Relaxed point defects in ZrGeNi (F-43m)

Each is one defect in a periodic cell, named by the atoms that it adds and removes. Nearby atoms may have rearranged, and its site needn't be the most stable one. Unless it was free, the lattice is the bulk crystal's, which may come from another functional.

One Zr vacancy (Ge16Ni16Zr15, charge -2, atomic moments summing to 1.7 μB), relaxed in r2SCAN+rVV10:
47
Lattice="-5.8401 5.8401 -5.8401 5.8401 5.8401 -5.8401 -5.8401 -5.8401 -5.8401" pbc="T T T"
Zr -5.832 2.948 -14.623
Ni -4.36 4.361 -13.135
Ge -8.813 0.006 -11.676
Zr -5.85 0.003 -11.68
Ge -2.897 0.002 -11.678
Ge -5.837 2.918 -11.681
Zr -2.897 2.899 -11.667
Ge -2.919 5.837 -11.677
Ni -10.219 1.45 -10.244
Ni -4.397 1.474 -10.21
Ni -1.477 4.389 -10.203
Zr -8.781 -0.004 -8.781
Ge -5.839 0 -8.765
Zr -2.895 0.013 -8.784
Ge 0.003 0.005 -8.833
Ge -8.772 2.907 -8.78
Zr 0 2.901 -8.781
Ge -5.837 5.841 -8.765
Ge -0.002 5.844 -8.754
Zr -5.826 -2.941 -8.735
Zr -5.863 2.94 -8.741
Ge -2.942 2.945 -8.737
Zr -2.938 5.86 -8.736
Ge 2.942 8.736 -8.736
Ni -4.363 -1.449 -7.32
Ni -7.31 1.442 -7.312
Ni -1.478 1.483 -7.296
Ni 1.443 4.376 -7.309
Ni -1.448 7.314 -7.314
Ni -4.458 4.458 -7.226
Ni 4.444 7.212 -7.228
Zr -2.937 -2.935 -5.852
Zr 0.002 0.003 -5.865
Zr 2.936 2.937 -5.867
Ge -5.836 -2.965 -5.837
Zr -5.838 -0.01 -5.84
Ge -2.918 0.007 -5.842
Ge -5.839 2.931 -5.84
Zr -2.939 2.945 -5.824
Ge -0.003 2.928 -5.838
Ni 4.413 4.426 -4.451
Ni -1.467 -1.465 -4.401
Ni -4.363 1.449 -4.366
Ni 1.473 1.474 -4.398
Ni -1.448 4.367 -4.368
Ge 2.942 2.946 -2.95
Zr -2.902 -0.023 -2.901

One Zr vacancy (Ge16Ni16Zr15, charge -1, atomic moments summing to 0.9 μB), loosely relaxed in r2SCAN+rVV10:
47
Lattice="-5.8401 5.8401 -5.8401 5.8401 5.8401 -5.8401 -5.8401 -5.8401 -5.8401" pbc="T T T"
Ge -2.899 2.9 -14.577
Ni -4.361 4.361 -13.131
Zr -5.832 0.002 -11.681
Ge -2.896 0.005 -11.679
Ge -5.841 2.915 -11.679
Zr -2.9 2.901 -11.666
Ge -2.919 5.845 -11.681
Ni -10.304 1.362 -10.322
Ni -4.392 1.482 -10.202
Ni -1.484 4.391 -10.201
Ge -2.896 -2.892 -8.786
Zr -8.778 -0.023 -8.78
Ge -5.84 0.002 -8.766
Zr -2.9 0.017 -8.783
Ge -0.002 0 -8.77
Ge -8.787 2.892 -8.791
Zr -0.016 2.902 -8.781
Ge 0 5.84 -8.756
Zr 0.014 8.783 -8.782
Zr -5.855 2.948 -8.735
Ge -2.937 2.944 -8.738
Zr -2.944 5.859 -8.739
Ni -4.361 -1.447 -7.323
Ni -7.318 1.451 -7.323
Ni -1.482 1.482 -7.292
Ni 1.449 4.365 -7.319
Ni -1.444 7.314 -7.319
Ni -4.47 4.483 -7.2
Ni 4.46 7.211 -7.213
Zr -2.938 -2.938 -5.867
Zr 2.941 2.943 -5.863
Ge -5.843 -2.924 -5.842
Zr -5.84 0.001 -5.841
Ge -2.92 0.002 -5.838
Zr 0 0.002 -5.842
Ge -5.835 2.925 -5.841
Zr -2.942 2.943 -5.825
Ge 0.001 2.925 -5.841
Ge -2.924 5.84 -5.841
Ni 4.461 4.469 -4.473
Ni -1.478 -1.478 -4.393
Ni -4.36 1.451 -4.363
Ni 1.479 1.481 -4.393
Ni -1.444 4.364 -4.37
Zr -2.898 -0.019 -2.899
Ge 0.002 0.003 -2.918
Zr 0.014 2.899 -2.899

One Ge vacancy (Ge15Ni16Zr16, charge -4), relaxed in r2SCAN+rVV10:
47
Lattice="-5.8401 5.8401 -5.8401 5.8401 5.8401 -5.8401 -5.8401 -5.8401 -5.8401" pbc="T T T"
Ni -4.356 4.395 -13.166
Ni -7.322 1.482 -13.134
Ni -1.38 7.207 -13.053
Ge -2.964 0.011 -11.672
Zr -2.92 2.921 -11.684
Ge -5.834 2.957 -11.687
Ge -2.876 5.83 -11.671
Zr -5.782 5.896 -11.741
Zr -5.903 0.057 -11.628
Zr -8.759 2.92 -11.559
Ni -10.293 1.369 -10.315
Ni -7.32 -1.448 -10.204
Ni -4.408 1.486 -10.198
Ni -1.433 4.354 -10.197
Zr -2.919 0.003 -8.763
Ge -0.006 -0.006 -8.798
Zr -8.756 0.126 -8.764
Zr -5.991 2.918 -8.766
Ge -2.921 2.921 -8.763
Zr 0.148 2.922 -8.765
Zr -2.921 5.837 -8.764
Zr 0.001 8.761 -8.765
Ge -5.835 -0.001 -8.727
Ge -0.005 5.841 -8.726
Ni -4.357 -1.482 -7.293
Ni -1.432 1.49 -7.334
Ni -4.408 4.35 -7.335
Ni 1.379 4.472 -7.213
Zr 2.92 2.919 -5.973
Ge -2.877 0.014 -5.855
Ge -2.963 5.826 -5.856
Ge -5.847 -2.954 -5.848
Zr -5.779 -0.058 -5.787
Ge -5.834 2.882 -5.84
Zr -2.92 2.92 -5.85
Ge -0.004 2.959 -5.842
Ni -1.385 -1.369 -4.477
Ni -4.36 1.445 -4.364
Ni 1.48 1.48 -4.402
Ni 4.359 4.36 -4.402
Ge 0.006 0.006 -2.96
Zr -2.923 -0.127 -2.925
Ge -2.919 2.919 -2.919
Zr 0 2.92 -2.924
Ge 2.92 2.921 -2.925
Ni -1.482 1.443 -1.485
Zr -0.058 -0.056 -0.06

One Ge vacancy (Ge15Ni16Zr16, charge -1, atomic moments summing to 1.9 μB), relaxed in r2SCAN+rVV10:
47
Lattice="-5.8401 5.8401 -5.8401 5.8401 5.8401 -5.8401 -5.8401 -5.8401 -5.8401" pbc="T T T"
Ni -4.365 4.389 -13.16
Ni -7.314 1.474 -13.138
Ni -1.398 7.232 -13.077
Zr -5.862 0.024 -11.662
Ge -2.931 0.008 -11.674
Ge -5.835 2.929 -11.686
Zr -2.92 2.92 -11.682
Ge -2.909 5.833 -11.674
Ni -10.281 1.391 -10.293
Ni -7.313 -1.452 -10.212
Ni -4.392 1.477 -10.209
Ni -1.448 4.362 -10.208
Ni -1.472 10.207 -10.235
Ge -5.835 -0.001 -8.756
Zr -2.92 0.004 -8.764
Ge -0.005 -0.002 -8.772
Zr -8.759 0.06 -8.764
Zr -5.912 2.919 -8.764
Ge -2.92 2.92 -8.764
Zr 0.072 2.921 -8.764
Zr -2.92 5.835 -8.764
Ge -0.005 5.843 -8.756
Zr 0.001 8.76 -8.764
Ni -4.365 -1.475 -7.297
Ni -1.448 1.478 -7.323
Ni -4.393 4.361 -7.324
Ni 1.398 4.448 -7.237
Zr 0.024 0.025 -5.871
Zr 2.92 2.92 -5.901
Zr -5.864 5.814 -5.871
Ge -2.93 5.833 -5.85
Ge -5.845 -2.928 -5.846
Zr -2.92 -2.92 -5.783
Zr -5.817 -0.025 -5.821
Ge -2.91 0.008 -5.85
Ge -5.835 2.911 -5.839
Zr -2.92 2.92 -5.85
Ge -0.005 2.93 -5.839
Ni -1.398 -1.392 -4.453
Ni -4.368 1.451 -4.372
Ni 1.472 1.473 -4.394
Zr -2.921 -0.058 -2.924
Ge 0.005 0.004 -2.932
Ge -2.92 2.92 -2.924
Zr 0 2.92 -2.924
Ge 2.92 2.921 -2.924
Ni -1.474 1.45 -1.48

One Ge vacancy (Ge15Ni16Zr16, charge -3, atomic moments summing to 0.6 μB), loosely relaxed in r2SCAN+rVV10:
47
Lattice="-5.8401 5.8401 -5.8401 5.8401 5.8401 -5.8401 -5.8401 -5.8401 -5.8401" pbc="T T T"
Ni -4.454 7.206 -16.13
Ni -4.368 4.382 -13.158
Ni -7.327 1.486 -13.124
Ge -2.954 0.007 -11.674
Ge -5.837 2.943 -11.683
Zr -2.918 2.921 -11.683
Ge -2.89 5.836 -11.676
Zr -5.891 0.046 -11.641
Zr -8.763 2.916 -11.529
Ni -7.312 -1.459 -10.211
Ni -4.396 1.475 -10.202
Ni -1.439 4.366 -10.203
Zr -2.918 -0.002 -8.763
Ge -0.008 -0.009 -8.787
Zr -8.761 0.068 -8.768
Zr -5.919 2.917 -8.764
Ge -2.911 2.922 -8.762
Zr 0.106 2.923 -8.763
Zr -2.918 5.841 -8.764
Zr 2.914 5.771 -8.761
Zr -0.011 8.761 -8.764
Ge -5.835 -0.003 -8.742
Ge -0.006 5.845 -8.739
Ni -4.355 -1.484 -7.284
Ni -1.439 1.477 -7.328
Ni -4.397 4.361 -7.33
Ni -7.222 1.371 -7.245
Ni 1.381 4.475 -7.24
Zr 2.916 2.924 -6.001
Zr 0.043 0.043 -5.886
Ge -2.953 5.831 -5.852
Ge -5.845 -2.946 -5.845
Zr -5.795 -0.043 -5.805
Ge -2.89 0.007 -5.849
Ge -5.839 2.895 -5.844
Zr -2.918 2.92 -5.849
Ge -0.002 2.95 -5.844
Ni -1.383 -1.371 -4.447
Ni -4.371 1.458 -4.373
Ni 1.481 1.482 -4.41
Ni 4.354 4.355 -4.411
Ge 0.006 0.007 -2.944
Ge -2.921 2.921 -2.921
Zr 0.011 2.92 -2.924
Ge 2.919 2.921 -2.925
Ni -1.474 1.455 -1.48
Zr -0.048 -0.046 -0.047

Zr in place of one Ni atom (Ge16Ni15Zr17, charge -2, atomic moments summing to 1.5 μB), loosely relaxed in r2SCAN+rVV10:
48
Lattice="-5.8401 5.8401 -5.8401 5.8401 5.8401 -5.8401 -5.8401 -5.8401 -5.8401" pbc="T T T"
Zr -2.879 5.774 -14.54
Ni -4.383 4.333 -13.092
Ge -0.093 3.041 -11.771
Ge -2.905 0.002 -11.68
Ge -5.821 2.911 -11.677
Zr -2.905 2.915 -11.677
Zr -5.835 5.842 -11.669
Ge -2.928 5.842 -11.652
Ge -0.006 8.725 -11.683
Zr 1.357 1.419 -10.298
Ni -4.373 1.457 -10.227
Ni -1.496 4.428 -10.216
Ni -4.373 7.3 -10.217
Ni -1.486 10.178 -10.236
Ge -5.825 0.003 -8.769
Zr -2.901 0.004 -8.77
Zr -5.857 2.906 -8.777
Ge -2.929 2.915 -8.764
Zr -2.928 5.843 -8.752
Zr 2.911 5.826 -8.768
Ge 0.004 5.87 -8.765
Zr 0.013 8.762 -8.767
Ge -0.078 -0.078 -8.656
Ge -8.729 2.936 -8.746
Zr -0.04 2.999 -8.675
Ni -4.379 -1.404 -7.353
Ni -4.383 4.321 -7.357
Ni -7.284 1.459 -7.287
Ni -1.495 1.465 -7.256
Ni 1.473 4.419 -7.264
Ni -1.421 7.305 -7.338
Zr -2.861 -2.845 -5.917
Zr 2.906 2.91 -5.858
Zr -5.799 5.761 -5.891
Ge -2.82 5.787 -5.896
Zr -5.837 0.014 -5.842
Ge -2.927 0.035 -5.839
Zr -2.927 2.929 -5.837
Ge 0.002 2.917 -5.806
Zr 0.008 5.84 -5.842
Ni -1.438 -1.438 -4.382
Ni -4.371 1.462 -4.381
Ni -1.423 4.348 -4.378
Ge 2.923 2.923 -2.955
Ge -0.004 0 -2.938
Ge -2.917 2.888 -2.916
Zr 0.011 2.916 -2.921
Ni -1.482 1.447 -1.493

Zr in place of one Ni atom (Ge16Ni15Zr17, charge +5, atomic moments summing to 0.8 μB), loosely relaxed in r2SCAN+rVV10:
48
Lattice="-5.8401 5.8401 -5.8401 5.8401 5.8401 -5.8401 -5.8401 -5.8401 -5.8401" pbc="T T T"
Zr -3.008 5.884 -14.666
Ge -5.857 5.66 -14.479
Ni -1.498 7.276 -13.172
Ni -4.364 4.35 -13.126
Zr -8.681 2.894 -11.678
Ge -5.851 2.899 -11.665
Zr -3.009 2.878 -11.654
Zr -5.827 5.796 -11.651
Ge -2.906 5.821 -11.733
Zr -2.869 8.756 -11.674
Zr -5.845 0.014 -11.634
Ge -2.879 0.013 -11.627
Zr 0.393 1.722 -10.334
Ni -1.388 4.319 -10.271
Ni -7.326 -1.449 -10.212
Ni -4.392 1.428 -10.192
Ni -7.308 4.361 -10.222
Ni -4.325 7.258 -10.237
Ni -1.434 10.185 -10.197
Ge -8.735 -2.882 -8.755
Ge -5.888 -0.018 -8.753
Zr -5.877 2.871 -8.777
Ge -2.938 2.854 -8.788
Ge 2.799 2.969 -8.763
Ge -5.786 5.806 -8.827
Zr -2.873 5.804 -8.808
Ge -2.903 8.719 -8.751
Zr -2.932 -0.047 -8.748
Ge 0.065 5.959 -8.749
Zr 0.019 8.716 -8.729
Zr -0.192 3.326 -8.316
Ni -4.31 4.271 -7.392
Ni -4.373 -1.494 -7.276
Ni -1.418 1.399 -7.338
Ni -1.467 7.279 -7.288
Ni -7.192 -4.362 -7.229
Ni 1.571 4.483 -7.204
Ge -6.199 -2.477 -6.286
Zr -5.86 5.499 -6.074
Zr -2.866 2.877 -5.851
Ge -2.964 5.805 -5.9
Ge -2.905 -0.033 -5.821
Zr -5.795 0.113 -5.816
Ge -5.802 2.836 -5.847
Ge 0.053 2.904 -5.731
Ni -4.315 1.475 -4.36
Zr 0.057 2.868 -3.022
Zr -2.845 0.032 -2.89

Ni in place of one Zr atom (Ge16Ni17Zr15, charge +2, atomic moments summing to 1.8 μB), relaxed in r2SCAN+rVV10:
48
Lattice="-5.8401 5.8401 -5.8401 5.8401 5.8401 -5.8401 -5.8401 -5.8401 -5.8401" pbc="T T T"
Zr -5.844 2.927 -14.605
Ge -5.846 5.832 -14.611
Zr -2.939 5.836 -14.597
Ni -4.363 4.354 -13.145
Ni -11.673 0 -11.675
Ge -5.837 2.912 -11.685
Zr -2.904 2.921 -11.666
Zr -5.839 5.839 -11.696
Ge -2.92 5.834 -11.681
Zr -2.907 8.752 -11.708
Ni -1.357 10.316 -10.338
Ni -4.371 1.466 -10.212
Ni -7.307 4.365 -10.234
Ni -1.472 4.376 -10.198
Ni 1.469 7.295 -10.202
Ge -5.839 -0.005 -8.766
Zr -2.902 0.007 -8.758
Ge -8.765 2.902 -8.782
Zr -5.855 2.919 -8.761
Zr 0.015 2.911 -8.766
Ge -5.838 5.835 -8.79
Ge -0.004 5.838 -8.753
Zr -2.934 5.861 -8.766
Ge -2.925 2.93 -8.749
Ge 2.923 8.742 -8.748
Ni -4.366 -1.463 -7.321
Ni -7.309 1.449 -7.314
Ni -1.475 1.484 -7.305
Ni 1.466 4.371 -7.309
Ni -1.473 7.312 -7.313
Ni -4.495 4.477 -7.206
Ge -5.851 -2.923 -5.852
Ge -2.95 5.825 -5.856
Zr -2.937 -2.917 -5.849
Zr -5.839 -0.009 -5.839
Ge -2.92 0 -5.846
Ge -5.834 2.9 -5.85
Zr -2.934 2.914 -5.821
Ge -0.005 2.925 -5.842
Zr -0.007 5.839 -5.838
Ge 2.933 5.843 -5.847
Ni -4.482 -4.479 -4.485
Ni 1.468 1.475 -4.39
Ni -1.473 4.367 -4.367
Zr -2.908 -0.031 -2.928
Zr 0.003 2.914 -2.915
Ge 2.925 2.932 -2.945
Ni -1.353 1.343 -1.362

Ni in place of one Zr atom (Ge16Ni17Zr15, charge +4, atomic moments summing to 1.9 μB), loosely relaxed in r2SCAN+rVV10:
48
Lattice="-5.8401 5.8401 -5.8401 5.8401 5.8401 -5.8401 -5.8401 -5.8401 -5.8401" pbc="T T T"
Zr -5.835 2.923 -14.557
Ge -5.867 5.805 -14.574
Zr -3.005 5.988 -14.645
Ge -8.754 2.924 -14.53
Ni -4.341 4.412 -13.156
Ni -7.322 1.493 -13.087
Ni -1.44 7.306 -13.111
Ni -1.321 1.402 -12.994
Ge -2.939 0.009 -11.675
Ge -5.851 2.947 -11.658
Zr -2.909 2.962 -11.668
Ge -2.891 5.859 -11.688
Zr -5.819 0.032 -11.645
Zr 0.025 5.838 -11.638
Ni -11.057 0.604 -11.066
Ni -1.322 -1.314 -10.275
Ni -7.323 -1.406 -10.188
Ni -4.347 1.497 -10.184
Ni -1.423 4.362 -10.182
Ni 1.483 7.329 -10.193
Zr 0.172 2.811 -8.867
Zr -5.836 -2.882 -8.758
Ge -8.759 -2.843 -8.762
Ge -2.823 2.921 -8.761
Zr -2.904 5.861 -8.754
Ge -5.854 0.022 -8.731
Zr -2.911 0.013 -8.715
Zr -5.782 2.941 -8.737
Ge -8.665 2.988 -8.692
Ge 0.004 5.816 -8.729
Zr 2.922 5.876 -8.736
Ni -4.344 -1.475 -7.266
Ni -1.424 1.5 -7.318
Ni 1.455 4.388 -7.294
Ni -4.436 4.536 -7.143
Ni -6.685 4.991 -6.685
Ge -5.867 -2.895 -5.878
Ge 0.004 2.951 -5.865
Ge -2.875 5.8 -5.885
Ge -2.893 -0.007 -5.821
Zr 0.026 0.039 -5.844
Ge -5.823 2.88 -5.828
Zr -2.902 2.928 -5.821
Zr 2.922 2.944 -5.806
Zr -2.997 -2.963 -5.695
Ni -1.438 -1.428 -4.375
Ni 1.48 1.488 -4.359
Ge 0.015 0.015 -2.961

Ni in place of one Zr atom (Ge16Ni17Zr15, charge +3, atomic moments summing to 0.8 μB), relaxed in r2SCAN+rVV10:
48
Lattice="-5.8401 5.8401 -5.8401 5.8401 5.8401 -5.8401 -5.8401 -5.8401 -5.8401" pbc="T T T"
Ge -5.841 5.837 -14.576
Zr -2.936 5.816 -14.597
Ni -4.365 4.354 -13.144
Ge -5.842 2.911 -11.685
Zr -2.907 2.922 -11.663
Zr -5.841 5.837 -11.686
Ge -2.921 5.839 -11.685
Zr -2.905 8.756 -11.706
Ni 1.326 1.339 -10.336
Ni -1.329 10.336 -10.335
Ni -4.37 1.469 -10.211
Ni -7.316 4.354 -10.227
Ni -1.476 4.376 -10.204
Ni 1.473 7.297 -10.203
Ge -5.842 -0.004 -8.767
Zr -2.907 0.018 -8.755
Ge -8.775 2.897 -8.785
Zr -5.846 2.919 -8.763
Ge -2.929 2.93 -8.75
Zr -0.008 2.916 -8.761
Ge -5.84 5.837 -8.795
Ge -0.001 5.836 -8.758
Zr -2.936 5.857 -8.77
Zr 0.005 8.759 -8.761
Ge 2.927 8.742 -8.75
Ni -4.368 -1.464 -7.325
Ni -7.314 1.456 -7.325
Ni -1.478 1.479 -7.304
Ni 1.469 4.365 -7.319
Ni -1.471 7.308 -7.319
Ni -4.509 4.49 -7.193
Zr -2.936 -2.922 -5.866
Ge -5.842 -2.903 -5.844
Zr -5.841 -0.004 -5.842
Ge -2.922 -0.006 -5.842
Ge -5.84 2.897 -5.844
Zr -2.935 2.912 -5.822
Ge 0 2.923 -5.845
Ni -5.84 5.835 -5.847
Ge -2.94 5.834 -5.847
Zr -0.001 5.837 -5.842
Ge 2.937 5.839 -5.846
Ni 1.474 1.48 -4.388
Ni -1.471 4.363 -4.372
Zr -2.904 -0.024 -2.928
Zr 0.004 2.915 -2.924
Ge 2.93 2.934 -2.943
Ni -1.33 1.342 -1.35

Ni in place of one Zr atom (Ge16Ni17Zr15, charge +5, atomic moments summing to 2.8 μB), relaxed in r2SCAN+rVV10:
48
Lattice="-5.8401 5.8401 -5.8401 5.8401 5.8401 -5.8401 -5.8401 -5.8401 -5.8401" pbc="T T T"
Zr -2.98 5.995 -14.631
Ge -8.744 2.932 -14.531
Zr -5.83 2.911 -14.543
Ni -4.343 4.417 -13.162
Ni -7.325 1.5 -13.091
Ni -1.432 7.31 -13.099
Ni -1.301 1.382 -12.977
Ge -2.954 0.02 -11.664
Ge -0.028 2.931 -11.704
Ge -5.848 2.956 -11.654
Zr -2.911 2.972 -11.666
Ge -2.886 5.863 -11.684
Zr -5.836 0.034 -11.644
Zr 0.024 5.834 -11.631
Ni -11.117 0.509 -11.173
Ni -1.299 -1.296 -10.299
Ni -7.322 -1.41 -10.181
Ni -4.346 1.493 -10.188
Ni -1.424 4.363 -10.181
Ni 1.486 7.329 -10.188
Zr -5.83 -2.87 -8.767
Ge -8.746 -2.846 -8.753
Ge -0.026 -0.02 -8.751
Zr 0.167 2.834 -8.845
Ge -2.828 2.922 -8.76
Ge -5.814 5.861 -8.81
Zr -2.897 5.86 -8.753
Ge -5.851 0.025 -8.723
Zr -2.914 0.015 -8.704
Zr -5.774 2.934 -8.742
Ge -8.651 3.004 -8.675
Ge 0.002 5.816 -8.722
Zr 2.918 5.889 -8.738
Ni -4.344 -1.482 -7.261
Ni -1.424 1.5 -7.319
Ni 1.459 4.401 -7.278
Ni -4.448 4.535 -7.145
Ni 4.928 4.933 -6.749
Ge 0.003 2.957 -5.864
Ge -2.895 5.801 -5.881
Ge -2.886 -0.003 -5.817
Zr 0.024 0.046 -5.848
Ge -5.811 2.874 -5.821
Zr -2.895 2.93 -5.822
Zr 2.918 2.94 -5.791
Zr -2.973 -2.948 -5.684
Ni -1.43 -1.418 -4.369
Ni 1.484 1.492 -4.358

Ni in place of one Zr atom (Ge16Ni17Zr15, charge -1, atomic moments summing to 2.8 μB), loosely relaxed in r2SCAN+rVV10:
48
Lattice="-5.8401 5.8401 -5.8401 5.8401 5.8401 -5.8401 -5.8401 -5.8401 -5.8401" pbc="T T T"
Ni -4.385 4.354 -13.153
Ge -5.858 2.899 -11.696
Zr -2.924 2.892 -11.689
Ge -0.018 2.878 -11.696
Ge -2.936 5.825 -11.694
Zr -2.922 8.756 -11.703
Ni -4.4 1.45 -10.231
Ni -1.487 4.37 -10.226
Ni -4.384 7.295 -10.242
Zr -8.791 -0.024 -8.792
Ge -5.857 -0.017 -8.78
Zr -2.923 -0.008 -8.79
Ge -0.018 -0.016 -8.803
Zr -5.864 2.914 -8.766
Ge -2.949 2.923 -8.756
Zr -0.026 2.892 -8.788
Ge 2.878 2.879 -8.8
Zr -2.949 5.833 -8.762
Ge -0.016 5.825 -8.77
Ge 2.92 8.733 -8.758
Zr -0.007 8.756 -8.788
Ni -4.384 -1.47 -7.327
Ni -7.329 1.439 -7.331
Ni -1.487 1.455 -7.312
Ni -4.446 4.422 -7.258
Ni 1.442 4.355 -7.327
Ni -1.468 7.292 -7.324
Zr -2.951 -2.952 -5.864
Zr -5.856 -0.014 -5.857
Ge -2.936 -0.016 -5.855
Zr -0.016 -0.016 -5.854
Ge -5.858 2.931 -5.859
Ge -0.014 2.909 -5.853
Ge -2.978 5.824 -5.856
Zr -0.011 5.824 -5.857
Ge 2.952 5.821 -5.86
Ni 5.803 5.823 -5.859
Zr -2.947 2.918 -5.847
Ni -4.459 -4.459 -4.46
Ni -1.49 -1.49 -4.402
Ni -4.384 1.44 -4.387
Ni -1.469 4.358 -4.389
Ni 4.419 4.418 -4.449
Zr -2.923 -0.023 -2.925
Ge -0.019 -0.02 -2.906
Zr -0.006 2.893 -2.924
Ge 2.921 2.922 -2.948
Ni -1.422 1.396 -1.423

Ni in place of one Zr atom (Ge16Ni17Zr15, charge -3, atomic moments summing to 0.9 μB), loosely relaxed in r2SCAN+rVV10:
48
Lattice="-5.8401 5.8401 -5.8401 5.8401 5.8401 -5.8401 -5.8401 -5.8401 -5.8401" pbc="T T T"
Ge -5.835 5.843 -14.68
Zr -5.839 2.943 -14.599
Ni -4.375 4.378 -13.131
Ni -1.47 7.27 -13.148
Ge -2.926 0.035 -11.683
Ge -0.003 2.834 -11.678
Zr -8.78 2.895 -11.686
Ge -5.84 2.917 -11.675
Zr -2.902 2.928 -11.68
Ge -2.921 5.85 -11.679
Ni -1.466 -1.467 -10.188
Ni -10.205 1.466 -10.216
Ni -4.388 1.471 -10.208
Ni -1.464 4.39 -10.219
Ni 1.47 7.296 -10.206
Zr -8.778 -0.009 -8.785
Ge -5.839 0 -8.763
Zr -2.899 -0.002 -8.759
Ge -2.933 2.926 -8.754
Zr -0.011 2.899 -8.783
Ge 2.895 2.897 -8.778
Ge -0.001 5.84 -8.755
Zr -5.833 -2.925 -8.742
Zr -5.872 2.941 -8.738
Ge -5.833 5.841 -8.736
Zr -2.922 5.844 -8.742
Zr 2.942 5.815 -8.736
Ni -7.317 -4.357 -7.321
Ni -4.374 -1.451 -7.303
Ni -1.463 1.462 -7.292
Ni -4.359 4.363 -7.323
Ni 1.424 4.37 -7.31
Ni -1.45 7.303 -7.306
Ni 5.094 5.108 -6.539
Ge -5.801 2.922 -5.85
Zr 2.956 2.956 -5.866
Zr -5.84 -0.009 -5.84
Ge -2.922 0.001 -5.833
Zr 0.003 0.004 -5.845
Zr -2.911 2.938 -5.84
Ge 0.007 2.925 -5.839
Ge -3.016 5.837 -5.841
Zr -0.012 5.839 -5.844
Ni -1.467 -1.462 -4.406
Ni 1.476 1.475 -4.389
Ni -1.446 4.374 -4.381
Ge -2.914 2.906 -2.914
Ge 2.928 2.929 -2.935

Ni in place of one Ge atom (Ge15Ni17Zr16, charge +2, atomic moments summing to 1.6 μB), relaxed in r2SCAN+rVV10:
48
Lattice="-5.8401 5.8401 -5.8401 5.8401 5.8401 -5.8401 -5.8401 -5.8401 -5.8401" pbc="T T T"
Ge -8.758 2.92 -14.597
Ni -4.381 4.382 -13.151
Zr -11.665 0.009 -11.675
Ge -8.74 0.003 -11.68
Ge -5.846 2.897 -11.686
Zr -2.924 2.922 -11.686
Ge -0.018 2.942 -11.683
Ge -2.943 5.844 -11.685
Zr -2.911 8.757 -11.671
Ge -0.004 8.786 -11.676
Ni -4.374 1.452 -10.234
Ni 1.435 1.468 -10.209
Ni -7.266 4.384 -10.218
Ni -1.473 4.387 -10.234
Ni 1.455 7.297 -10.224
Zr -8.759 0.005 -8.761
Ge -5.846 -0.003 -8.795
Zr -2.924 0 -8.76
Ni -8.738 2.912 -8.786
Zr -5.792 2.926 -8.764
Ge -2.917 2.92 -8.765
Zr -0.059 2.913 -8.766
Zr -2.922 5.841 -8.765
Ge -0.014 5.84 -8.793
Zr -0.002 8.759 -8.762
Ge -0.019 -0.001 -8.745
Ni -4.381 -1.465 -7.298
Ni -7.273 1.467 -7.306
Ni -1.475 1.453 -7.298
Ni -4.371 4.387 -7.298
Ni 1.447 4.361 -7.321
Ni -1.462 7.3 -7.3
Zr -5.857 0.008 -5.858
Zr 0.026 5.821 -5.865
Zr -2.915 -2.916 -5.822
Ge -2.941 0 -5.84
Zr -0.01 -0.007 -5.841
Zr -2.923 2.918 -5.845
Ge -0.015 2.895 -5.842
Ge 2.94 5.837 -5.848
Ni 1.456 1.463 -4.386
Ni -1.46 4.38 -4.387
Ni 4.378 4.38 -4.382
Zr -2.908 0.004 -2.926
Ge -0.002 0.009 -2.904
Ge -2.919 2.922 -2.928
Zr 0 2.921 -2.922
Ni -1.462 1.463 -1.466

Ni in place of one Ge atom (Ge15Ni17Zr16, charge -2, atomic moments summing to 1.6 μB), loosely relaxed in r2SCAN+rVV10:
48
Lattice="-5.8401 5.8401 -5.8401 5.8401 5.8401 -5.8401 -5.8401 -5.8401 -5.8401" pbc="T T T"
Zr -2.929 5.929 -14.595
Ni -4.369 4.388 -13.158
Ni -7.315 1.474 -13.135
Zr -5.87 0.03 -11.656
Ge -2.945 0.007 -11.678
Ge -5.836 2.939 -11.683
Zr -2.921 2.919 -11.689
Ge -0.008 2.9 -11.685
Ge -2.9 5.838 -11.68
Zr -5.81 5.868 -11.714
Ni 1.39 1.421 -10.262
Ni -7.229 4.421 -10.266
Ni -7.315 -1.448 -10.211
Ni -4.384 1.47 -10.214
Ni -1.461 4.373 -10.217
Zr -2.92 -0.005 -8.766
Ge -0.011 -0.005 -8.784
Ni -8.766 2.907 -8.792
Zr -5.885 2.932 -8.753
Ge -2.921 2.922 -8.76
Zr 0.039 2.916 -8.762
Ge -5.831 5.848 -8.785
Zr -2.922 5.848 -8.766
Zr -0.001 8.76 -8.765
Ge -5.837 0 -8.746
Ge -0.005 5.843 -8.745
Ni -4.368 -1.474 -7.297
Ni -7.227 1.414 -7.263
Ni -1.463 1.466 -7.31
Ni -4.378 4.375 -7.31
Ni 1.384 4.427 -7.261
Zr 2.925 2.927 -5.957
Zr -2.925 -2.916 -5.755
Zr -5.811 -0.03 -5.816
Ge -2.901 0.003 -5.843
Ge -5.833 2.899 -5.838
Zr -2.921 2.92 -5.836
Ge -0.006 2.941 -5.84
Ge -2.941 5.84 -5.843
Ni -4.367 1.443 -4.369
Ni 1.474 1.477 -4.405
Ni 4.365 4.364 -4.402
Zr -2.911 -0.102 -2.913
Ge -2.921 2.917 -2.92
Zr 0 2.92 -2.925
Ge 2.92 2.922 -2.932
Ni -1.473 1.448 -1.479
Zr -0.033 -0.028 -0.033
